Relaxed structures from a DFT study of Sn on Si's site at the 90° Shockley partial in Si (Fd-3m)

They can include metastable forms and reference structures, such as a clean host or a free molecule. Learned potentials proposed many of the starting structures, and made any amorphous part.

The defect in the dipole's cell (Si575Sn), relaxed in r2SCAN:
576
Lattice="18.8433 -18.9121 -0.0004 21.0148 18.9121 -0.0003 0 0 15.3992" pbc="T T T"
Si 16.464 -12.983 0.048
Si 23.084 -12.99 0.044
Si 18.678 -12.196 0.04
Si 25.256 -12.158 0.035
Si 11.93 -9.847 0.033
Si 14.17 -9.044 0
Si 9.705 -5.785 0.048
Si 30.699 5.833 0.02
Si 32.95 6.665 0.049
Si 26.252 9.062 0
Si 28.491 9.864 0.033
Si 15.17 12.164 0.037
Si 21.753 12.213 0.042
Si 17.345 12.993 0.043
Si 21.012 -16.15 0.105
Si 16.591 -15.344 0.079
Si 7.473 -6.65 0.054
Si 9.695 -3.37 0.069
Si 31.772 -2.912 0.118
Si 5.066 -2.745 0.112
Si 35.407 2.762 0.089
Si 8.648 2.897 0.129
Si 4.344 3.57 0.103
Si 23.968 13.001 0.051
Si 17.249 15.343 0.098
Si 23.87 15.361 0.097
Si 19.421 16.161 0.106
Si 37.949 -0.393 0.198
Si 2.482 0.405 0.199
Si 4.739 -0.39 0.264
Si 35.692 0.4 0.266
Si 31.339 -0.64 0.531
Si 9.09 0.619 0.534
Si 29.069 -0.611 1.423
Si 11.36 0.628 1.422
Si 15.744 -0.396 1.687
Si 22.416 -0.383 1.748
Si 18.006 0.395 1.748
Si 24.678 0.408 1.687
Si 26.371 -5.923 1.84
Si 26.435 -3.583 1.8
Si 13.149 -3.473 1.822
Si 19.904 -3.536 1.822
Si 28.65 -2.896 1.782
Si 15.45 -2.741 1.816
Si 22.139 -2.731 1.811
Si 18.283 2.744 1.811
Si 24.966 2.754 1.816
Si 11.776 2.909 1.782
Si 27.264 3.49 1.821
Si 13.99 3.594 1.799
Si 20.518 3.551 1.823
Si 14.053 5.932 1.84
Si 15.308 -9.816 1.929
Si 21.949 -9.841 1.916
Si 28.52 -9.799 1.862
Si 17.537 -9.04 1.917
Si 24.144 -9.036 1.905
Si 30.739 -6.792 1.858
Si 17.566 -6.681 1.873
Si 24.166 -6.691 1.862
Si 13.085 -5.853 1.879
Si 19.798 -5.893 1.864
Si 20.628 5.91 1.864
Si 27.331 5.87 1.877
Si 16.258 6.701 1.863
Si 22.86 6.703 1.874
Si 9.687 6.797 1.858
Si 16.282 9.044 1.906
Si 22.896 9.066 1.917
Si 11.904 9.805 1.863
Si 18.477 9.851 1.917
Si 25.128 9.851 1.93
Si 17.704 -16.14 2.029
Si 19.9 -15.347 2.022
Si 13.12 -12.98 1.983
Si 19.789 -12.991 1.972
Si 15.34 -12.179 1.969
Si 21.987 -12.196 1.963
Si 10.813 -9.024 1.96
Si 10.827 -6.619 1.961
Si 32.918 -5.986 1.968
Si 6.316 -5.882 1.984
Si 32.861 -3.655 2.04
Si 6.244 -3.51 2.023
Si 35.006 -2.789 2.04
Si 8.466 -2.647 2.03
Sn 31.951 2.659 2.008
Si 5.441 2.77 2.039
Si 34.344 3.583 2.019
Si 7.569 3.661 2.041
Si 7.508 5.992 1.967
Si 29.589 6.632 1.959
Si 29.607 9.038 1.96
Si 18.442 12.205 1.965
Si 25.105 12.222 1.97
Si 20.639 13.003 1.973
Si 20.535 15.359 2.024
Si 22.731 16.154 2.03
Si 1.412 -0.398 2.117
Si 39.019 0.41 2.117
Si 34.655 -0.452 2.217
Si 5.806 0.423 2.213
Si 8.086 -0.31 2.393
Si 32.37 0.154 2.424
Si 12.374 -0.305 3.417
Si 28.048 0.318 3.422
Si 25.753 -0.393 3.589
Si 14.668 0.405 3.587
Si 29.645 -3.758 3.733
Si 16.552 -3.537 3.747
Si 23.204 -3.527 3.74
Si 18.814 -2.749 3.744
Si 25.426 -2.738 3.716
Si 12.025 -2.646 3.739
Si 19.083 -0.399 3.68
Si 21.338 0.41 3.68
Si 14.996 2.748 3.715
Si 21.604 2.761 3.744
Si 17.218 3.538 3.74
Si 23.863 3.551 3.748
Si 10.774 3.757 3.733
Si 18.643 -9.836 3.847
Si 25.225 -9.825 3.835
Si 27.422 -9.052 3.789
Si 20.857 -9.045 3.836
Si 14.198 -6.665 3.809
Si 20.887 -6.686 3.793
Si 27.423 -6.733 3.769
Si 29.642 -6.061 3.771
Si 16.454 -5.899 3.793
Si 23.101 -5.884 3.783
Si 28.35 2.665 3.765
Si 17.323 5.894 3.783
Si 23.966 5.914 3.794
Si 10.78 6.062 3.771
Si 12.999 6.737 3.769
Si 19.537 6.699 3.794
Si 26.22 6.681 3.809
Si 13.002 9.057 3.79
Si 19.571 9.057 3.837
Si 15.199 9.83 3.836
Si 21.784 9.853 3.848
Si 16.464 -12.982 3.901
Si 23.085 -12.99 3.895
Si 18.678 -12.196 3.892
Si 25.257 -12.158 3.885
Si 11.929 -9.848 3.884
Si 14.17 -9.045 3.85
Si 7.473 -6.65 3.903
Si 9.705 -5.786 3.898
Si 9.695 -3.37 3.919
Si 30.7 5.825 3.918
Si 32.948 6.663 3.904
Si 26.252 9.062 3.851
Si 28.491 9.864 3.884
Si 15.171 12.163 3.887
Si 21.753 12.212 3.892
Si 17.346 12.991 3.9
Si 23.968 13.001 3.901
Si 23.87 15.361 3.947
Si 21.012 -16.15 3.956
Si 16.588 -15.343 3.96
Si 31.78 -2.928 3.996
Si 5.066 -2.745 3.961
Si 2.482 0.405 4.049
Si 35.402 2.762 3.978
Si 8.648 2.897 3.978
Si 30.63 3.43 4.046
Si 4.344 3.57 3.954
Si 17.249 15.34 3.961
Si 19.421 16.16 3.958
Si 4.739 -0.39 4.114
Si 37.953 -0.394 4.052
Si 35.698 0.399 4.116
Si 31.331 -0.664 4.418
Si 9.09 0.619 4.383
Si 29.055 -0.627 5.274
Si 11.36 0.628 5.271
Si 15.743 -0.396 5.537
Si 24.674 0.407 5.539
Si 26.429 -3.589 5.649
Si 28.643 -2.908 5.633
Si 22.413 -0.385 5.599
Si 18.005 0.394 5.598
Si 11.776 2.909 5.631
Si 13.99 3.594 5.648
Si 28.521 -9.799 5.712
Si 30.739 -6.791 5.709
Si 17.56 -6.69 5.723
Si 24.164 -6.694 5.713
Si 13.085 -5.852 5.729
Si 19.793 -5.899 5.714
Si 26.369 -5.927 5.69
Si 13.149 -3.472 5.672
Si 19.901 -3.54 5.672
Si 15.449 -2.741 5.666
Si 22.137 -2.734 5.661
Si 18.282 2.743 5.661
Si 24.949 2.754 5.676
Si 27.238 3.49 5.689
Si 20.517 3.551 5.673
Si 14.053 5.932 5.689
Si 20.628 5.91 5.714
Si 27.33 5.871 5.732
Si 16.258 6.7 5.712
Si 22.859 6.703 5.724
Si 9.687 6.797 5.708
Si 11.904 9.805 5.713
Si 13.092 -13.016 5.834
Si 19.791 -12.99 5.823
Si 15.32 -12.207 5.819
Si 21.988 -12.196 5.814
Si 15.295 -9.836 5.78
Si 21.949 -9.842 5.766
Si 17.527 -9.053 5.767
Si 10.813 -9.021 5.81
Si 24.144 -9.037 5.755
Si 10.827 -6.617 5.811
Si 32.923 -5.999 5.824
Si 6.316 -5.881 5.834
Si 7.509 5.993 5.817
Si 29.584 6.657 5.823
Si 16.282 9.044 5.756
Si 22.896 9.066 5.767
Si 29.602 9.054 5.818
Si 18.478 9.85 5.768
Si 25.127 9.852 5.78
Si 18.443 12.202 5.818
Si 25.105 12.222 5.82
Si 20.639 13.003 5.824
Si 17.716 -16.139 5.889
Si 19.907 -15.345 5.878
Si 32.866 -3.673 5.904
Si 6.244 -3.51 5.873
Si 34.988 -2.762 5.889
Si 8.466 -2.647 5.88
Si 31.948 2.661 5.908
Si 5.441 2.77 5.889
Si 34.177 3.524 5.868
Si 7.569 3.661 5.891
Si 20.535 15.359 5.875
Si 22.732 16.154 5.88
Si 1.415 -0.398 5.969
Si 39.023 0.411 5.97
Si 34.621 -0.412 6.062
Si 5.806 0.424 6.063
Si 8.086 -0.31 6.243
Si 32.337 0.318 6.248
Si 12.374 -0.304 7.266
Si 28.047 0.313 7.269
Si 25.752 -0.395 7.438
Si 14.667 0.404 7.437
Si 19.081 -0.4 7.53
Si 21.335 0.409 7.53
Si 27.424 -9.049 7.639
Si 20.885 -6.689 7.643
Si 27.426 -6.73 7.619
Si 29.646 -6.055 7.621
Si 16.452 -5.901 7.643
Si 23.099 -5.885 7.632
Si 29.651 -3.75 7.584
Si 16.552 -3.539 7.596
Si 23.203 -3.529 7.59
Si 18.813 -2.751 7.593
Si 25.425 -2.739 7.566
Si 12.025 -2.645 7.589
Si 14.995 2.747 7.565
Si 28.391 2.657 7.589
Si 21.596 2.76 7.597
Si 17.216 3.537 7.589
Si 23.852 3.552 7.603
Si 10.775 3.757 7.582
Si 17.322 5.893 7.632
Si 23.964 5.915 7.645
Si 10.78 6.062 7.621
Si 12.999 6.738 7.619
Si 19.536 6.699 7.644
Si 13.003 9.057 7.64
Si 16.457 -12.988 7.75
Si 23.086 -12.99 7.745
Si 18.673 -12.2 7.741
Si 25.258 -12.157 7.735
Si 11.929 -9.847 7.733
Si 18.639 -9.84 7.697
Si 25.227 -9.823 7.685
Si 14.168 -9.047 7.7
Si 20.854 -9.047 7.686
Si 14.198 -6.666 7.658
Si 9.705 -5.784 7.748
Si 30.714 5.803 7.748
Si 26.218 6.684 7.66
Si 19.57 9.057 7.688
Si 26.251 9.064 7.702
Si 15.201 9.826 7.688
Si 21.784 9.853 7.697
Si 28.488 9.872 7.739
Si 15.174 12.158 7.743
Si 21.753 12.213 7.742
Si 17.343 13 7.747
Si 21.016 -16.149 7.809
Si 16.557 -15.348 7.795
Si 7.471 -6.644 7.756
Si 9.695 -3.368 7.769
Si 31.778 -2.891 7.83
Si 5.066 -2.744 7.811
Si 35.358 2.758 7.807
Si 8.65 2.897 7.827
Si 30.725 3.384 7.784
Si 4.347 3.57 7.805
Si 32.948 6.666 7.752
Si 23.967 13.002 7.75
Si 17.243 15.353 7.805
Si 23.87 15.362 7.797
Si 19.418 16.163 7.807
Si 37.946 -0.392 7.899
Si 2.484 0.405 7.9
Si 4.74 -0.389 7.965
Si 35.687 0.402 7.964
Si 31.336 -0.612 8.24
Si 9.091 0.619 8.233
Si 29.064 -0.619 9.123
Si 11.36 0.628 9.121
Si 15.742 -0.397 9.386
Si 22.413 -0.385 9.448
Si 18.004 0.394 9.448
Si 24.675 0.406 9.387
Si 26.371 -5.924 9.539
Si 26.433 -3.585 9.499
Si 13.148 -3.473 9.522
Si 19.901 -3.54 9.522
Si 28.648 -2.901 9.482
Si 15.449 -2.742 9.515
Si 22.136 -2.734 9.511
Si 18.277 2.743 9.511
Si 24.965 2.753 9.515
Si 11.776 2.909 9.482
Si 27.266 3.485 9.52
Si 13.99 3.594 9.499
Si 20.509 3.551 9.523
Si 14.053 5.932 9.54
Si 15.294 -9.837 9.629
Si 21.948 -9.842 9.615
Si 28.522 -9.798 9.562
Si 17.526 -9.054 9.616
Si 24.144 -9.036 9.604
Si 30.74 -6.789 9.558
Si 17.56 -6.691 9.573
Si 24.165 -6.692 9.562
Si 13.085 -5.853 9.578
Si 19.792 -5.899 9.563
Si 20.625 5.909 9.564
Si 27.334 5.867 9.577
Si 16.259 6.699 9.563
Si 22.856 6.705 9.573
Si 9.688 6.799 9.557
Si 16.283 9.041 9.607
Si 22.894 9.068 9.617
Si 11.905 9.807 9.563
Si 18.477 9.853 9.617
Si 25.125 9.855 9.629
Si 17.696 -16.14 9.728
Si 19.894 -15.347 9.722
Si 13.091 -13.015 9.682
Si 19.788 -12.991 9.672
Si 15.319 -12.208 9.669
Si 21.986 -12.196 9.663
Si 10.813 -9.022 9.659
Si 10.826 -6.617 9.661
Si 32.919 -5.985 9.668
Si 6.314 -5.875 9.684
Si 32.858 -3.653 9.742
Si 6.243 -3.506 9.723
Si 34.986 -2.758 9.74
Si 8.466 -2.646 9.73
Si 31.957 2.659 9.726
Si 5.446 2.77 9.738
Si 34.18 3.524 9.721
Si 7.573 3.662 9.74
Si 7.51 5.993 9.666
Si 29.592 6.637 9.659
Si 29.606 9.042 9.659
Si 18.442 12.208 9.665
Si 25.104 12.225 9.669
Si 20.638 13.005 9.673
Si 20.533 15.361 9.724
Si 22.73 16.155 9.729
Si 1.411 -0.397 9.817
Si 39.017 0.411 9.817
Si 34.62 -0.41 9.914
Si 5.808 0.423 9.913
Si 8.087 -0.309 10.093
Si 32.338 0.322 10.098
Si 12.374 -0.304 11.116
Si 28.048 0.314 11.117
Si 25.753 -0.395 11.286
Si 14.667 0.405 11.287
Si 29.651 -3.748 11.433
Si 16.552 -3.539 11.446
Si 23.203 -3.528 11.439
Si 18.813 -2.751 11.443
Si 25.425 -2.738 11.415
Si 12.025 -2.645 11.439
Si 19.081 -0.4 11.379
Si 21.336 0.409 11.379
Si 14.995 2.748 11.416
Si 28.391 2.658 11.434
Si 21.597 2.76 11.44
Si 17.216 3.537 11.441
Si 23.853 3.552 11.439
Si 10.775 3.757 11.433
Si 18.639 -9.84 11.546
Si 25.227 -9.823 11.534
Si 14.169 -9.047 11.55
Si 20.854 -9.047 11.535
Si 27.424 -9.049 11.489
Si 14.198 -6.666 11.507
Si 20.885 -6.688 11.493
Si 27.426 -6.729 11.469
Si 29.645 -6.053 11.471
Si 16.453 -5.901 11.493
Si 23.1 -5.885 11.482
Si 17.322 5.893 11.483
Si 23.964 5.915 11.491
Si 10.78 6.062 11.471
Si 12.999 6.738 11.469
Si 19.536 6.699 11.493
Si 26.217 6.684 11.503
Si 13.003 9.058 11.489
Si 19.57 9.057 11.536
Si 26.251 9.065 11.548
Si 15.2 9.83 11.535
Si 21.784 9.854 11.548
Si 16.558 -15.347 11.645
Si 16.458 -12.987 11.599
Si 23.086 -12.989 11.593
Si 18.673 -12.2 11.59
Si 25.258 -12.156 11.585
Si 11.929 -9.846 11.583
Si 7.471 -6.643 11.6
Si 9.705 -5.783 11.597
Si 9.696 -3.368 11.618
Si 30.725 3.383 11.598
Si 30.715 5.803 11.594
Si 32.948 6.667 11.601
Si 28.487 9.874 11.577
Si 15.171 12.162 11.586
Si 21.753 12.213 11.592
Si 17.342 13.001 11.596
Si 23.967 13.002 11.601
Si 23.87 15.362 11.646
Si 21.017 -16.149 11.65
Si 31.778 -2.888 11.679
Si 5.066 -2.744 11.662
Si 37.946 -0.391 11.749
Si 2.483 0.405 11.748
Si 35.359 2.759 11.661
Si 8.65 2.897 11.678
Si 4.348 3.57 11.65
Si 17.241 15.355 11.655
Si 19.418 16.163 11.657
Si 4.74 -0.389 11.814
Si 35.688 0.403 11.814
Si 31.337 -0.609 12.091
Si 9.091 0.619 12.084
Si 29.064 -0.619 12.972
Si 11.36 0.628 12.972
Si 15.743 -0.396 13.236
Si 24.675 0.406 13.235
Si 26.433 -3.585 13.348
Si 28.648 -2.901 13.332
Si 22.413 -0.385 13.297
Si 18.006 0.394 13.298
Si 11.776 2.909 13.332
Si 27.238 3.492 13.349
Si 13.99 3.595 13.349
Si 28.52 -9.799 13.411
Si 30.738 -6.79 13.408
Si 17.561 -6.689 13.423
Si 24.165 -6.692 13.411
Si 13.085 -5.851 13.427
Si 19.794 -5.898 13.413
Si 26.371 -5.924 13.389
Si 13.149 -3.472 13.371
Si 19.901 -3.54 13.372
Si 15.449 -2.741 13.365
Si 22.137 -2.734 13.361
Si 18.282 2.743 13.361
Si 24.95 2.754 13.354
Si 20.517 3.551 13.372
Si 14.053 5.933 13.39
Si 20.628 5.91 13.413
Si 27.329 5.873 13.421
Si 16.258 6.701 13.413
Si 22.86 6.703 13.422
Si 9.687 6.798 13.407
Si 11.904 9.806 13.412
Si 13.094 -13.013 13.53
Si 19.792 -12.99 13.52
Si 15.321 -12.206 13.518
Si 21.988 -12.195 13.512
Si 15.296 -9.835 13.479
Si 21.949 -9.841 13.465
Si 17.528 -9.052 13.466
Si 10.814 -9.02 13.508
Si 24.145 -9.036 13.454
Si 10.827 -6.616 13.51
Si 32.919 -5.991 13.515
Si 6.316 -5.881 13.534
Si 31.951 2.661 13.543
Si 7.509 5.993 13.516
Si 29.583 6.66 13.492
Si 16.282 9.044 13.456
Si 22.896 9.066 13.467
Si 29.602 9.056 13.499
Si 18.477 9.851 13.466
Si 25.127 9.852 13.479
Si 18.443 12.204 13.512
Si 25.105 12.223 13.519
Si 20.638 13.004 13.523
Si 17.718 -16.14 13.566
Si 19.909 -15.345 13.565
Si 32.86 -3.662 13.585
Si 6.244 -3.51 13.573
Si 34.985 -2.76 13.591
Si 8.466 -2.647 13.58
Si 5.441 2.77 13.588
Si 34.179 3.527 13.573
Si 7.569 3.662 13.59
Si 20.535 15.36 13.572
Si 22.732 16.154 13.579
Si 1.413 -0.398 13.666
Si 39.02 0.411 13.666
Si 34.621 -0.41 13.764
Si 5.806 0.424 13.763
Si 8.086 -0.31 13.943
Si 32.34 0.324 13.951
Si 12.374 -0.305 14.966
Si 28.047 0.315 14.965
Si 25.753 -0.394 15.136
Si 14.668 0.405 15.136
Si 19.083 -0.399 15.229
Si 21.338 0.41 15.229
Si 27.421 -9.053 15.339
Si 20.887 -6.686 15.343
Si 27.422 -6.734 15.319
Si 29.64 -6.061 15.321
Si 16.454 -5.899 15.342
Si 23.101 -5.884 15.331
Si 29.644 -3.759 15.282
Si 16.553 -3.537 15.296
Si 23.204 -3.527 15.289
Si 18.814 -2.749 15.293
Si 25.427 -2.738 15.265
Si 12.025 -2.646 15.289
Si 14.996 2.748 15.265
Si 28.345 2.666 15.257
Si 21.604 2.761 15.293
Si 30.63 3.441 15.325
Si 17.218 3.538 15.29
Si 23.864 3.551 15.295
Si 10.774 3.757 15.283
Si 17.323 5.894 15.332
Si 23.966 5.914 15.342
Si 10.78 6.062 15.32
Si 12.998 6.738 15.319
Si 19.537 6.699 15.343
Si 13.002 9.057 15.339
Si 18.643 -9.836 15.396
Si 25.225 -9.825 15.384
Si 20.857 -9.044 15.385
Si 14.199 -6.664 15.357
Si 26.22 6.682 15.355
Si 19.571 9.057 15.386
Si 15.199 9.831 15.385
Si 21.784 9.853 15.397
